Relaxed structures: P63/mmc MoSe2(0001) on P-3m1 La2O3(0001)

4 cells of MoSe2(0001) on 3 of La2O3(0001), with [2-1-10] along [1-100]; the film is strained by +2.7% and +2.7% in the plane and −1.1% along its normal. The learned potential PET-MAD placed the film on the substrate, for up to three pairs of terminations. DFT then relaxed up to 6 Å on each side of the interface, with the rest of the substrate held and the rest of the film rigid, and the same atoms of each slab alone.

The strained slab of P63/mmc MoSe2(0001) alone (16 Mo and 32 Se atoms), relaxed in r2SCAN+rVV10:
48
Lattice="0 6.7967 0 -5.8861 -3.3984 0 0 0 35.84" pbc="T T F"
Se -5.871 -2.243 6.565
Se -2.928 -0.544 6.565
Se -5.871 1.155 6.565
Se -2.928 2.854 6.565
Mo -4.89 -0.544 8.191
Mo -1.947 1.155 8.191
Mo -4.89 2.854 8.191
Mo -1.947 4.553 8.191
Se -5.871 -2.243 9.82
Se -2.928 -0.544 9.82
Se -5.871 1.155 9.82
Se -2.928 2.854 9.82
Se -4.896 -0.547 13.045
Se -1.953 1.152 13.045
Se -4.896 2.851 13.045
Se -1.953 4.551 13.045
Mo -5.876 -2.247 14.677
Mo -2.933 -0.548 14.677
Mo -5.876 1.152 14.677
Mo -2.933 2.851 14.677
Se -4.896 -0.548 16.311
Se -1.953 1.151 16.311
Se -4.896 2.85 16.311
Se -1.953 4.549 16.311
Se -5.875 -2.247 19.536
Se -2.932 -0.548 19.536
Se -5.875 1.151 19.536
Se -2.932 2.85 19.536
Mo -4.895 -0.548 21.167
Mo -1.952 1.151 21.167
Mo -4.895 2.85 21.167
Mo -1.952 4.55 21.167
Se -5.875 -2.248 22.799
Se -2.932 -0.548 22.799
Se -5.875 1.151 22.799
Se -2.932 2.85 22.799
Se -4.898 -0.545 26.031
Se -1.955 1.155 26.031
Se -4.898 2.854 26.031
Se -1.955 4.553 26.031
Mo -5.877 -2.244 27.652
Mo -2.934 -0.544 27.652
Mo -5.877 1.155 27.652
Mo -2.934 2.854 27.652
Se -4.895 -0.545 29.28
Se -1.952 1.154 29.28
Se -4.895 2.853 29.28
Se -1.952 4.553 29.28
